Relaxed point defects in Cu2ZnGeTeSe3 (P1)

Each is one defect in a periodic cell, named by the atoms that it adds and removes. Nearby atoms may have rearranged, and its site needn't be the most stable one. Unless it was free, the lattice is the bulk crystal's, which may come from another functional.

Zn in place of one Se atom (Cu12Ge6Se17Te6Zn7, charge -2), loosely relaxed in r2SCAN+rVV10:
48
Lattice="-8.5076 -2.8026 5.6284 -8.5236 2.8186 -5.6363 2.762 -8.5552 -5.6468" pbc="T T T"
Se -8.528 -2.83 -7.156
Te -5.626 -5.715 -7.089
Cu -9.809 -7.201 -5.718
Zn -7.202 -4.213 -5.678
Cu -9.757 -1.409 -5.702
Zn -1.942 -4.026 -5.553
Cu -4.284 -7.208 -5.539
Cu -4.156 -1.678 -5.445
Se -11.309 -2.737 -4.463
Se -11.313 -8.473 -4.359
Se -14.142 -5.72 -4.383
Se -8.568 -5.701 -4.361
Se -5.814 -8.571 -4.29
Se -0.016 -8.518 -4.315
Se -8.463 0.013 -4.315
Se -2.965 -5.766 -4.16
Se -5.73 -2.892 -4.212
Cu -12.93 -7.292 -3.237
Ge -10.237 -4.421 -3.019
Cu -12.743 -1.438 -3.02
Cu -7.189 -7.09 -2.931
Cu -1.32 -7.045 -2.916
Cu -7.038 -1.324 -2.895
Ge -9.969 1.339 -2.895
Ge -4.392 -4.356 -2.82
Zn -11.796 -5.813 -1.657
Te -8.544 -2.908 -1.614
Te -2.791 -8.568 -1.516
Se -5.829 -5.723 -1.462
Se -11.406 -0.084 -1.535
Te -13.978 -2.972 -1.409
Te -2.827 -2.815 -1.421
Se -5.75 0.024 -1.423
Te -8.655 -8.39 -1.305
Zn -4.279 -6.986 -0.087
Zn -9.998 -1.459 -0.075
Cu -7.065 -9.957 -0.037
Cu -7.152 -4.316 -0.038
Zn -15.546 -1.342 -0.041
Zn -4.37 -1.334 0.047
Se -8.7 -5.584 1.265
Se -11.323 -2.94 1.348
Se -5.774 -2.894 1.333
Ge -7.148 -7.069 2.588
Cu -9.86 -4.166 2.743
Ge -7.167 -1.462 2.709
Ge -12.766 -1.442 2.751
Se -8.522 -2.822 4.168

Zn in place of one Se atom (Cu12Ge6Se17Te6Zn7, charge -4), loosely relaxed in r2SCAN+rVV10:
48
Lattice="-8.5076 -2.8026 5.6284 -8.5236 2.8186 -5.6363 2.762 -8.5552 -5.6468" pbc="T T T"
Te -5.659 -5.522 -7.291
Se -8.746 -2.788 -7.084
Cu 1.316 -7.778 -5.867
Cu -4.269 -7.088 -5.763
Zn -7.219 -4.087 -5.71
Cu -9.791 -7.208 -5.615
Zn -1.524 -4.236 -5.608
Cu -10.047 -1.433 -5.628
Zn -12.609 -4.788 -5.037
Se -11.572 -8.465 -4.551
Se -5.718 -2.653 -4.501
Se -0.171 -8.57 -4.302
Se -5.649 -8.44 -4.255
Se -2.989 -5.676 -4.346
Se -8.635 -0.001 -4.341
Se -8.383 -5.767 -4.205
Se -11.241 -2.919 -4.163
Cu -12.909 -6.726 -3.463
Ge 1.129 -4.375 -3.116
Ge -10.04 -9.704 -2.972
Cu -1.457 -6.92 -3.028
Cu -7.052 -1.303 -3.049
Ge -4.305 -9.938 -2.858
Ge -4.862 -4.587 -2.915
Cu -12.664 -1.342 -2.88
Cu -1.809 -1.314 -2.914
Ge -9.997 1.415 -2.936
Ge -9.843 -4.344 -2.841
Cu -6.8 -6.922 -2.662
Se -11.376 -5.789 -1.666
Te -14.235 -2.928 -1.646
Se -5.756 0.074 -1.582
Te -2.667 -8.49 -1.456
Te -3.086 -2.969 -1.511
Te -8.243 -2.904 -1.4
Se -11.241 -0.03 -1.437
Te -8.166 -8.496 -1.098
Se -5.56 -6.077 -0.699
Cu -12.638 -4.341 -0.253
Zn -15.687 -1.419 -0.161
Zn -4.477 -1.356 -0.107
Zn -9.836 -1.416 0.071
Cu -7.042 -4.479 0.212
Zn -6.253 -8.587 0.922
Se -11.501 -2.769 1.177
Se -8.821 -5.508 1.445
Se -5.712 -2.833 1.42
Se -8.537 -2.961 3.891

Zn in place of one Se atom (Cu12Ge6Se17Te6Zn7, charge +1, atomic moments summing to 0.8 μB), relaxed in r2SCAN+rVV10:
48
Lattice="-8.5076 -2.8026 5.6284 -8.5236 2.8186 -5.6363 2.762 -8.5552 -5.6468" pbc="T T T"
Te -5.738 -5.614 -7.126
Se -8.74 -2.796 -7.042
Cu 1.297 -7.465 -5.856
Cu -9.86 -7.214 -5.665
Cu -4.269 -7.134 -5.679
Zn -7.312 -4.135 -5.629
Zn -7.171 1.413 -5.624
Cu -10.028 -1.468 -5.55
Se -11.335 -8.564 -4.373
Se -5.735 -8.493 -4.355
Zn -14.254 -6.033 -4.362
Se -0.075 -8.469 -4.276
Se -8.595 -5.726 -4.29
Se -2.963 -5.681 -4.302
Se -11.451 -2.899 -4.29
Se -5.7 -2.822 -4.309
Se -8.611 -0.021 -4.283
Cu -7.056 -7.051 -2.96
Ge 1.276 -4.48 -2.97
Cu -7.077 -1.362 -2.968
Cu -12.577 -7.211 -2.909
Cu -1.447 -6.965 -2.942
Ge -10.029 -4.32 -2.936
Ge -4.397 -4.31 -2.899
Cu -12.787 -1.392 -2.947
Ge -4.283 1.342 -2.897
Ge -10.008 1.388 -2.912
Te -2.769 -8.581 -1.512
Se -11.455 -5.658 -1.529
Te -14.237 -2.896 -1.502
Te -8.465 -2.876 -1.464
Te -2.838 -2.814 -1.453
Se -11.396 -0.009 -1.543
Se -5.77 0.046 -1.519
Te -8.505 -8.489 -1.44
Se -5.749 -5.723 -1.448
Zn -4.333 -7.165 -0.057
Zn -10.057 -6.968 0.027
Cu -7.043 -4.359 0.018
Cu -12.749 -4.299 -0.04
Zn -10.003 -1.35 -0.041
Zn -4.383 -1.296 -0.026
Se -11.399 -2.841 1.307
Se -5.726 -2.834 1.319
Se -8.535 -5.636 1.369
Cu -9.918 -4.15 2.661
Ge -7.141 -1.414 2.667
Se -8.475 -2.851 4.072

Zn in place of one Se atom (Cu12Ge6Se17Te6Zn7, charge -1, atomic moments summing to 0.7 μB), loosely relaxed in r2SCAN+rVV10:
48
Lattice="-8.5076 -2.8026 5.6284 -8.5236 2.8186 -5.6363 2.762 -8.5552 -5.6468" pbc="T T T"
Se -8.555 -2.857 -7.158
Te -5.607 -5.696 -7.119
Cu -9.794 -7.208 -5.712
Zn -7.18 -4.212 -5.679
Cu -9.782 -1.416 -5.72
Cu -4.279 -7.203 -5.563
Zn -1.948 -3.955 -5.468
Cu -4.068 -1.734 -5.424
Se -11.306 -2.739 -4.452
Se -11.297 -8.51 -4.37
Se -14.224 -5.664 -4.399
Se -8.552 -5.701 -4.375
Se -5.8 -8.553 -4.289
Se -0.025 -8.514 -4.338
Se -8.481 -0.002 -4.324
Se -2.967 -5.766 -4.167
Se -5.723 -2.888 -4.21
Cu -12.939 -7.249 -3.292
Ge -10.227 -4.444 -3.05
Cu -12.74 -1.439 -3.004
Cu -7.19 -7.096 -2.932
Cu -1.356 -7.086 -2.93
Cu -7.081 -1.371 -2.899
Ge -9.965 1.36 -2.927
Ge -4.396 -4.363 -2.827
Ge -4.299 1.364 -2.836
Zn -11.743 -5.81 -1.664
Te -8.576 -2.949 -1.57
Se -11.387 -0.057 -1.562
Te -2.811 -8.579 -1.474
Se -5.831 -5.714 -1.476
Te -2.828 -2.815 -1.451
Te -13.945 -3.005 -1.388
Se -5.773 0.001 -1.439
Te -8.708 -8.358 -1.32
Cu -7.1 -9.937 -0.074
Zn -4.289 -6.953 -0.086
Zn -15.562 -1.358 -0.056
Zn -9.995 -1.413 -0.076
Cu -7.109 -4.31 -0.016
Zn -4.37 -1.349 0.032
Se -8.558 -5.651 1.335
Se -11.363 -2.86 1.367
Se -5.761 -2.885 1.352
Ge -7.13 -7.106 2.696
Cu -9.861 -4.17 2.692
Ge -7.168 -1.454 2.712
Se -8.535 -2.816 4.162

Zn in place of one Te atom (Cu12Ge6Se18Te5Zn7, charge -2), loosely relaxed in r2SCAN+rVV10:
48
Lattice="-8.5076 -2.8026 5.6284 -8.5236 2.8186 -5.6363 2.762 -8.5552 -5.6468" pbc="T T T"
Cu -4.592 -4.424 -8.144
Se -8.495 -3.05 -7.038
Zn -5.749 -6.195 -6.846
Zn -6.214 -3.862 -6.348
Cu -9.904 -1.703 -5.653
Cu 1.407 -7.273 -5.576
Cu -10.139 -7.229 -5.517
Cu -3.814 -7.234 -5.534
Zn -7.281 1.312 -5.464
Se -6.007 -7.814 -4.942
Se -8.721 -5.581 -4.47
Se -0.108 -8.598 -4.271
Se -11.511 -2.879 -4.305
Se -14.344 -5.791 -4.175
Se -2.753 -5.667 -4.215
Se -5.633 -2.823 -4.205
Se -8.709 -0.203 -4.212
Se -11.607 -8.539 -4.094
Cu -7.251 -6.849 -3.096
Ge -10.086 -4.338 -3.003
Cu -12.919 -1.453 -2.997
Ge -4.325 -4.363 -2.875
Ge 1.22 -4.363 -2.866
Cu -7.131 -1.433 -2.892
Ge -4.305 1.378 -2.884
Cu -1.432 -7.19 -2.829
Ge -10.055 1.335 -2.779
Te -3.038 -8.677 -1.522
Te -8.403 -8.525 -1.519
Se -11.438 -5.701 -1.496
Se -5.794 -5.731 -1.539
Se -5.682 -0.064 -1.514
Se -11.696 -0.015 -1.548
Te -14.219 -2.917 -1.378
Te -8.578 -2.904 -1.407
Te -2.764 -2.919 -1.415
Zn -10.087 -1.138 -0.164
Zn -9.959 -7.005 -0.08
Zn -4.421 -7.164 -0.022
Cu -7.009 -4.359 -0.027
Cu -12.641 -4.325 0.057
Zn -4.349 -1.462 0.077
Se -8.522 -5.626 1.343
Se -11.341 -2.737 1.326
Se -5.823 -2.862 1.358
Ge -7.596 -1.44 2.558
Cu -9.911 -4.156 2.723
Se -8.57 -2.966 4.319

Zn in place of one Te atom (Cu12Ge6Se18Te5Zn7, charge -4), loosely relaxed in r2SCAN+rVV10:
48
Lattice="-8.5076 -2.8026 5.6284 -8.5236 2.8186 -5.6363 2.762 -8.5552 -5.6468" pbc="T T T"
Cu -4.675 -4.402 -7.972
Se -8.52 -2.985 -7.071
Zn -5.781 -6.203 -6.782
Zn -6.37 -3.886 -6.259
Cu -9.91 -1.679 -5.621
Cu 1.416 -7.253 -5.546
Cu -10.184 -7.225 -5.542
Cu -3.817 -7.227 -5.503
Zn -7.28 1.427 -5.402
Se -6.012 -7.86 -4.937
Se -8.685 -5.632 -4.492
Se -0.104 -8.617 -4.269
Se -11.511 -2.922 -4.316
Se -2.76 -5.616 -4.23
Se -5.574 -2.758 -4.227
Se -8.717 -0.157 -4.202
Se -11.885 -8.254 -4.082
Se -14.224 -5.902 -4.138
Cu -7.268 -6.932 -3.071
Ge -10.065 -4.378 -3.031
Ge 1.262 -4.343 -2.986
Cu -12.913 -1.532 -2.955
Cu -1.41 -7.142 -2.875
Ge -4.347 -4.358 -2.861
Cu -7.061 -1.348 -2.915
Ge -10.078 1.327 -2.733
Te -3.014 -8.668 -1.619
Te -8.453 -8.564 -1.507
Se -5.807 -5.779 -1.53
Se -11.429 -5.683 -1.496
Te -8.507 -2.903 -1.542
Se -11.697 -0.08 -1.499
Se -5.661 -0.009 -1.506
Te -2.806 -2.918 -1.361
Te -14.259 -2.914 -1.297
Zn -10.028 -1.245 -0.175
Zn -9.917 -6.968 -0.106
Cu -7.05 -4.373 -0.065
Zn -4.409 -7.245 -0.038
Cu -12.544 -4.249 0.067
Zn -4.429 -1.422 0.071
Se -11.054 -2.892 1.321
Se -8.595 -5.536 1.353
Se -5.796 -2.941 1.361
Ge -12.842 -1.393 2.438
Ge -7.587 -1.507 2.518
Cu -9.873 -4.235 2.841
Se -8.576 -2.948 4.32

Zn in place of one Ge atom (Cu12Ge5Se18Te6Zn7, charge -2), loosely relaxed in r2SCAN+rVV10:
48
Lattice="-8.5076 -2.8026 5.6284 -8.5236 2.8186 -5.6363 2.762 -8.5552 -5.6468" pbc="T T T"
Te -5.684 -5.735 -7.141
Se -8.612 -2.881 -7.123
Zn -1.62 -4.209 -5.674
Cu -9.928 -1.526 -5.651
Zn -7.194 1.449 -5.652
Cu -9.876 -7.23 -5.646
Cu -4.255 -7.197 -5.644
Cu 1.436 -7.218 -5.637
Zn -7.257 -4.306 -5.627
Cu -4.225 -1.558 -5.616
Se -11.403 -8.529 -4.333
Se -5.734 -8.52 -4.302
Se -0.054 -8.547 -4.306
Se -8.608 -5.752 -4.309
Se -14.285 -5.703 -4.318
Se -2.94 -5.741 -4.264
Se -5.734 -2.861 -4.305
Se -11.396 -2.833 -4.316
Se -8.587 -0.052 -4.308
Cu -12.756 -7.037 -2.976
Cu -7.11 -7.049 -2.986
Cu -12.745 -1.393 -2.98
Cu -1.427 -7.089 -2.924
Zn -10.076 -4.354 -2.941
Ge -4.392 -4.322 -2.921
Ge 1.298 -4.344 -2.924
Cu -7.091 -1.393 -2.929
Ge -10.013 1.324 -2.903
Ge -4.316 1.37 -2.911
Te -8.519 -8.528 -1.451
Se -11.471 -5.697 -1.483
Se -5.783 -5.684 -1.513
Te -14.171 -2.871 -1.462
Te -8.512 -2.887 -1.472
Te -2.808 -2.839 -1.492
Se -11.415 -0.04 -1.515
Se -5.74 0.01 -1.513
Te -2.851 -8.565 -1.412
Zn -9.955 -1.376 -0.055
Zn -4.357 -6.956 0.003
Cu -7.037 -4.301 -0.006
Zn -4.354 -1.349 -0.028
Se -8.52 -5.667 1.294
Se -11.425 -2.823 1.312
Se -5.719 -2.838 1.355
Cu -9.892 -4.169 2.628
Ge -7.143 -1.428 2.708
Se -8.558 -2.809 4.11

Zn in place of one Ge atom (Cu12Ge5Se18Te6Zn7, charge -1, atomic moments summing to 0.8 μB), relaxed in r2SCAN+rVV10:
48
Lattice="-8.5076 -2.8026 5.6284 -8.5236 2.8186 -5.6363 2.762 -8.5552 -5.6468" pbc="T T T"
Te -5.682 -5.731 -7.137
Se -8.612 -2.882 -7.128
Cu -9.874 -7.235 -5.657
Cu -4.256 -7.201 -5.653
Zn -1.626 -4.208 -5.656
Cu -9.93 -1.533 -5.662
Cu 1.434 -7.221 -5.647
Zn -7.259 -4.303 -5.624
Cu -4.229 -1.568 -5.625
Zn -7.201 1.451 -5.634
Se -11.397 -8.527 -4.332
Se -5.723 -8.513 -4.295
Se -0.053 -8.542 -4.309
Se -8.611 -5.758 -4.315
Se -14.287 -5.706 -4.324
Se -2.945 -5.744 -4.266
Se -5.731 -2.862 -4.305
Se -11.388 -2.83 -4.318
Se -8.593 -0.056 -4.308
Cu -7.116 -7.054 -2.986
Cu -12.761 -7.039 -2.982
Cu -12.747 -1.393 -2.986
Cu -1.425 -7.087 -2.933
Zn -10.07 -4.35 -2.928
Ge -4.384 -4.319 -2.915
Ge 1.303 -4.345 -2.922
Cu -7.091 -1.395 -2.938
Ge -10.011 1.331 -2.903
Ge -4.316 1.367 -2.904
Se -11.472 -5.702 -1.492
Se -5.789 -5.685 -1.518
Te -14.162 -2.863 -1.459
Te -8.507 -2.871 -1.471
Te -2.806 -2.834 -1.485
Se -11.41 -0.049 -1.517
Se -5.744 0.006 -1.516
Te -2.841 -8.557 -1.417
Te -8.523 -8.52 -1.447
Zn -4.36 -6.958 0.012
Cu -7.036 -4.303 -0.017
Zn -9.955 -1.367 -0.022
Zn -4.356 -1.344 -0.022
Se -8.517 -5.664 1.294
Se -11.43 -2.827 1.31
Se -5.723 -2.84 1.348
Cu -9.897 -4.173 2.622
Ge -7.142 -1.435 2.722
Se -8.563 -2.818 4.11

Ge in place of one Se atom (Cu12Ge7Se17Te6Zn6, charge -2), relaxed in r2SCAN+rVV10:
48
Lattice="-8.5076 -2.8026 5.6284 -8.5236 2.8186 -5.6363 2.762 -8.5552 -5.6468" pbc="T T T"
Te -5.714 -5.703 -7.094
Se -8.652 -2.815 -7.139
Cu -9.947 -7.18 -5.656
Cu -4.245 -7.177 -5.656
Zn -7.29 -4.178 -5.682
Cu 1.437 -7.355 -5.605
Cu -9.889 -1.487 -5.616
Se -11.453 -8.518 -4.36
Ge -14.261 -5.896 -4.414
Se -5.724 -2.803 -4.369
Se -0.122 -8.579 -4.31
Se -5.72 -8.516 -4.319
Se -8.602 -5.73 -4.279
Se -2.946 -5.683 -4.324
Se -11.352 -2.823 -4.3
Se -8.595 0.007 -4.289
Cu -12.768 -7.063 -3.003
Cu -1.421 -7.011 -2.979
Cu -7.058 -1.348 -2.982
Cu -7.092 -7.058 -2.913
Ge -10.051 -4.318 -2.915
Ge -4.421 -4.305 -2.934
Cu -12.757 -1.386 -2.939
Ge -10.033 1.377 -2.905
Te -2.83 -8.501 -1.492
Se -11.448 -5.705 -1.513
Se -5.709 -5.718 -1.469
Te -14.232 -2.878 -1.497
Te -8.461 -2.859 -1.474
Te -2.84 -2.858 -1.457
Se -11.414 -0.003 -1.487
Se -5.735 0.02 -1.52
Te -8.409 -8.591 -1.364
Zn -15.714 -1.328 -0.069
Zn -9.998 -7.014 -0.031
Cu -7.062 -4.385 -0.016
Cu -12.718 -4.297 -0.047
Zn -9.999 -1.355 -0.013
Zn -4.412 -1.381 -0.028
Zn -4.419 -7.1 0.114
Se -5.763 -2.88 1.349
Se -11.4 -2.85 1.309
Se -8.549 -5.663 1.362
Ge -7.11 -7.272 2.562
Cu -9.941 -4.212 2.653
Ge -12.801 -1.376 2.698
Ge -7.156 -1.447 2.741
Se -8.599 -2.852 4.068

Ge in place of one Se atom (Cu12Ge7Se17Te6Zn6, charge -1, atomic moments summing to 0.7 μB), relaxed in r2SCAN+rVV10:
48
Lattice="-8.5076 -2.8026 5.6284 -8.5236 2.8186 -5.6363 2.762 -8.5552 -5.6468" pbc="T T T"
Te -5.731 -5.702 -7.101
Se -8.664 -2.819 -7.127
Cu -9.918 -7.172 -5.665
Cu -4.253 -7.175 -5.659
Zn -7.286 -4.168 -5.672
Cu 1.42 -7.346 -5.624
Cu -9.898 -1.476 -5.618
Se -11.384 -8.538 -4.357
Ge -14.275 -5.883 -4.419
Se -0.124 -8.58 -4.32
Se -5.727 -8.514 -4.323
Se -8.597 -5.721 -4.278
Se -2.951 -5.692 -4.318
Se -11.356 -2.814 -4.302
Se -5.713 -2.815 -4.342
Se -8.585 0.003 -4.295
Cu -12.748 -7.121 -2.999
Cu -1.417 -7.014 -2.979
Cu -7.072 -1.355 -2.977
Cu -7.081 -7.054 -2.921
Ge -10.04 -4.3 -2.933
Ge -4.407 -4.314 -2.929
Cu -12.761 -1.391 -2.935
Ge -10.031 1.369 -2.92
Se -11.46 -5.686 -1.55
Te -2.826 -8.509 -1.487
Se -5.718 -5.704 -1.468
Te -14.225 -2.885 -1.484
Te -8.462 -2.864 -1.461
Te -2.845 -2.856 -1.457
Se -11.408 -0.002 -1.499
Se -5.748 0.023 -1.519
Te -8.454 -8.561 -1.388
Zn -15.701 -1.33 -0.057
Zn -10.041 -6.997 -0.019
Cu -7.055 -4.372 -0.005
Cu -12.716 -4.31 -0.046
Zn -10.001 -1.351 -0.019
Zn -4.418 -1.383 -0.029
Zn -4.404 -7.087 0.108
Se -8.54 -5.67 1.348
Se -11.404 -2.848 1.313
Se -5.764 -2.871 1.357
Ge -7.133 -7.264 2.601
Cu -9.936 -4.22 2.648
Ge -12.794 -1.426 2.723
Ge -7.158 -1.436 2.735
Se -8.586 -2.85 4.066

Ge in place of one Te atom (Cu12Ge7Se18Te5Zn6, charge -2), relaxed in r2SCAN+rVV10:
48
Lattice="-8.5076 -2.8026 5.6284 -8.5236 2.8186 -5.6363 2.762 -8.5552 -5.6468" pbc="T T T"
Cu -4.317 -4.39 -8.508
Ge -7.091 -7.033 -8.374
Se -8.648 -2.863 -7.116
Ge -5.608 -5.702 -7.03
Zn -7.131 -4.359 -5.851
Cu -4.223 -7.094 -5.8
Cu 1.398 -7.256 -5.612
Cu -9.922 -7.206 -5.631
Cu -9.916 -1.526 -5.586
Cu -4.212 -1.536 -5.608
Zn -7.232 1.387 -5.595
Se -5.707 -8.381 -4.479
Se -0.072 -8.561 -4.256
Se -11.415 -8.548 -4.324
Se -14.306 -5.779 -4.253
Se -8.615 -5.669 -4.346
Se -2.93 -5.718 -4.301
Se -11.424 -2.867 -4.302
Se -5.739 -2.863 -4.329
Se -8.638 -0.038 -4.233
Cu -7.109 -7.032 -3.045
Cu -7.06 -1.366 -2.982
Cu -12.771 -1.346 -2.978
Cu -1.436 -7.066 -2.945
Ge 1.294 -4.362 -2.893
Ge -10.06 -4.345 -2.922
Ge -4.385 -4.305 -2.941
Se -11.433 0.036 -1.554
Te -2.881 -8.581 -1.476
Te -8.477 -8.53 -1.495
Se -11.489 -5.717 -1.513
Se -5.767 -5.71 -1.525
Te -14.166 -2.856 -1.461
Te -2.809 -2.875 -1.456
Te -8.504 -2.85 -1.47
Se -5.698 -0.013 -1.522
Zn -10.029 -1.256 -0.078
Zn -4.403 -7.096 -0.013
Zn -10.057 -7.038 -0.046
Cu -7.041 -4.337 -0.037
Zn -4.318 -1.343 0.013
Se -8.516 -5.668 1.311
Se -11.369 -2.818 1.307
Se -5.76 -2.838 1.32
Cu -9.899 -4.198 2.662
Ge -12.816 -1.448 2.703
Ge -7.284 -1.44 2.677
Se -8.596 -2.887 4.189

Ge in place of one Te atom (Cu12Ge7Se18Te5Zn6, charge -1, atomic moments summing to 0.7 μB), relaxed in r2SCAN+rVV10:
48
Lattice="-8.5076 -2.8026 5.6284 -8.5236 2.8186 -5.6363 2.762 -8.5552 -5.6468" pbc="T T T"
Cu -4.313 -4.396 -8.536
Ge -7.099 -7.058 -8.411
Ge -5.596 -5.682 -7.067
Se -8.597 -2.921 -7.108
Cu -9.911 -7.213 -5.652
Cu -4.236 -7.113 -5.739
Zn -7.103 -4.392 -5.729
Cu 1.405 -7.245 -5.637
Cu -9.894 -1.551 -5.63
Cu -4.211 -1.537 -5.621
Zn -7.222 1.414 -5.626
Se -5.734 -8.444 -4.414
Se -0.054 -8.552 -4.266
Se -11.405 -8.539 -4.347
Se -14.301 -5.778 -4.264
Se -8.642 -5.686 -4.32
Se -2.935 -5.701 -4.306
Se -11.416 -2.853 -4.322
Se -5.72 -2.852 -4.309
Se -8.619 -0.037 -4.279
Cu -1.434 -7.056 -2.96
Cu -7.119 -7.042 -3.023
Cu -12.768 -1.359 -2.981
Cu -7.082 -1.368 -2.98
Ge 1.301 -4.37 -2.898
Ge -10.073 -4.322 -2.92
Ge -4.38 -4.306 -2.925
Se -11.422 0.027 -1.562
Te -2.863 -8.558 -1.468
Te -8.501 -8.532 -1.483
Se -11.493 -5.702 -1.533
Se -5.777 -5.698 -1.522
Te -14.167 -2.86 -1.466
Te -8.508 -2.849 -1.461
Se -5.742 0.006 -1.525
Te -2.815 -2.865 -1.443
Zn -10.065 -7.014 -0.058
Zn -10.059 -1.284 -0.06
Zn -4.414 -7.079 -0.01
Cu -7.054 -4.34 -0.027
Zn -4.342 -1.334 0.026
Se -8.523 -5.674 1.32
Se -11.393 -2.832 1.322
Se -5.769 -2.842 1.326
Cu -9.903 -4.198 2.664
Ge -12.83 -1.439 2.697
Ge -7.215 -1.427 2.695
Se -8.579 -2.834 4.136

Ge in place of one Cu atom (Cu11Ge7Se18Te6Zn6, charge +3), loosely relaxed in r2SCAN+rVV10:
48
Lattice="-8.5076 -2.8026 5.6284 -8.5236 2.8186 -5.6363 2.762 -8.5552 -5.6468" pbc="T T T"
Te -5.643 -5.757 -7.109
Se -8.618 -2.855 -7.149
Zn -7.169 -4.188 -5.765
Ge -9.979 -7.184 -5.68
Zn -7.257 1.415 -5.727
Cu -4.212 -7.235 -5.645
Zn -1.55 -4.231 -5.616
Cu -4.256 -1.567 -5.598
Cu -9.867 -1.514 -5.634
Se -0.075 -8.522 -4.37
Se -5.686 -8.562 -4.332
Se -11.452 -8.529 -4.281
Se -14.299 -5.698 -4.292
Se -8.596 -5.723 -4.29
Se -2.942 -5.75 -4.301
Se -5.729 -2.889 -4.292
Se -11.374 -2.791 -4.299
Se -8.589 -0.036 -4.281
Cu -7.083 -7.117 -3.002
Cu -12.782 -7.004 -2.965
Cu -1.363 -7.035 -3.006
Cu -7.062 -1.382 -2.969
Ge -9.977 1.454 -2.994
Ge -4.361 -4.344 -2.928
Ge 1.305 -4.304 -2.919
Cu -12.778 -1.35 -2.948
Ge -10.15 -4.284 -2.849
Ge -4.221 1.305 -2.843
Te -2.891 -8.464 -1.551
Se -5.783 -5.713 -1.552
Se -11.476 -5.699 -1.464
Te -8.477 -2.869 -1.481
Te -2.814 -2.894 -1.459
Se -11.386 -0.03 -1.493
Se -5.744 0.003 -1.543
Te -8.496 -8.515 -1.439
Te -14.155 -2.866 -1.439
Zn -4.356 -1.362 -0.072
Cu -7.056 -9.998 0.004
Cu -7.041 -4.366 -0.028
Zn -4.451 -6.949 0.064
Zn -9.987 -1.443 0.078
Se -8.526 -5.651 1.318
Se -5.716 -2.882 1.293
Se -11.426 -2.904 1.35
Cu -9.896 -4.224 2.675
Ge -7.193 -1.574 2.662
Se -8.614 -2.814 4.126

Ge in place of one Cu atom (Cu11Ge7Se18Te6Zn6, charge +1), relaxed in r2SCAN+rVV10:
48
Lattice="-8.5076 -2.8026 5.6284 -8.5236 2.8186 -5.6363 2.762 -8.5552 -5.6468" pbc="T T T"
Te -5.655 -5.706 -7.128
Se -8.67 -2.864 -7.136
Zn -7.224 -4.154 -5.678
Zn -7.19 1.395 -5.665
Cu -9.886 -7.197 -5.626
Cu -4.201 -7.201 -5.646
Cu 1.388 -7.209 -5.605
Zn -1.543 -4.29 -5.625
Cu -9.899 -1.533 -5.604
Cu -4.211 -1.543 -5.64
Se -11.139 -8.843 -4.402
Se -5.718 -8.528 -4.33
Se -0.081 -8.533 -4.286
Se -8.589 -5.701 -4.325
Se -2.945 -5.736 -4.26
Se -11.399 -2.825 -4.284
Se -5.687 -2.842 -4.313
Se -8.575 -0.054 -4.29
Ge -12.73 -7.004 -3.391
Cu -7.089 -7.067 -2.995
Ge -10.02 -4.299 -2.961
Cu -7.056 -1.39 -2.964
Cu -1.467 -7.103 -2.915
Ge -4.369 -4.307 -2.904
Ge 1.125 -4.185 -2.886
Cu -12.753 -1.342 -2.933
Ge -4.195 1.158 -2.874
Ge -10.006 1.354 -2.95
Te -8.522 -8.563 -1.499
Se -11.427 -5.698 -1.525
Se -5.806 -5.655 -1.531
Te -14.177 -2.883 -1.485
Te -8.49 -2.859 -1.469
Se -11.382 0.021 -1.501
Se -5.731 -0.048 -1.485
Te -2.887 -8.563 -1.38
Te -2.83 -2.871 -1.398
Zn -4.412 -6.947 -0.035
Cu -7.063 -4.326 0.006
Zn -10.014 -1.354 -0.009
Zn -4.378 -1.378 0.038
Se -6.062 -8.262 1.258
Se -8.647 -5.552 1.313
Se -11.306 -2.96 1.323
Se -5.768 -2.861 1.379
Cu -9.896 -4.177 2.786
Ge -7.18 -1.452 2.753
Se -8.561 -2.793 4.205

Ge in place of one Cu atom (Cu11Ge7Se18Te6Zn6, charge +2, atomic moments summing to 0.7 μB), loosely relaxed in r2SCAN+rVV10:
48
Lattice="-8.5076 -2.8026 5.6284 -8.5236 2.8186 -5.6363 2.762 -8.5552 -5.6468" pbc="T T T"
Se -8.615 -2.857 -7.166
Te -5.691 -5.765 -7.067
Zn -7.178 -4.147 -5.725
Cu -9.884 -1.532 -5.653
Zn -7.266 1.386 -5.748
Ge -9.896 -7.298 -5.586
Cu -4.214 -7.231 -5.634
Zn -1.556 -4.228 -5.627
Cu -4.218 -1.534 -5.613
Se -0.054 -8.535 -4.362
Se -5.706 -8.523 -4.304
Se -14.321 -5.712 -4.306
Se -2.931 -5.746 -4.295
Se -5.686 -2.856 -4.295
Se -11.374 -2.832 -4.329
Se -8.572 -0.075 -4.312
Se -11.607 -8.612 -4.207
Se -8.561 -5.575 -4.218
Cu -7.101 -7.061 -2.982
Cu -1.371 -7.066 -2.992
Cu -12.793 -1.385 -3.017
Cu -7.057 -1.388 -2.962
Ge -9.95 1.408 -3.01
Cu -12.842 -6.995 -2.914
Ge -4.354 -4.344 -2.924
Ge -4.304 1.322 -2.859
Ge -10.109 -4.243 -2.84
Se -11.314 -0.102 -1.65
Te -8.529 -8.511 -1.472
Te -2.857 -8.522 -1.505
Se -11.459 -5.68 -1.483
Se -5.756 -5.711 -1.524
Te -14.149 -2.869 -1.47
Te -2.804 -2.883 -1.469
Se -5.742 -0.018 -1.506
Te -8.459 -2.854 -1.436
Zn -4.334 -1.367 -0.052
Cu -7.082 -9.996 -0.032
Zn -4.418 -7.015 0.035
Cu -7.028 -4.378 -0.019
Zn -9.979 -1.377 0.04
Se -8.536 -5.644 1.313
Se -5.739 -2.859 1.292
Se -11.431 -2.835 1.333
Ge -7.208 -7.108 2.694
Cu -9.917 -4.195 2.651
Ge -7.189 -1.533 2.683
Se -8.614 -2.814 4.113
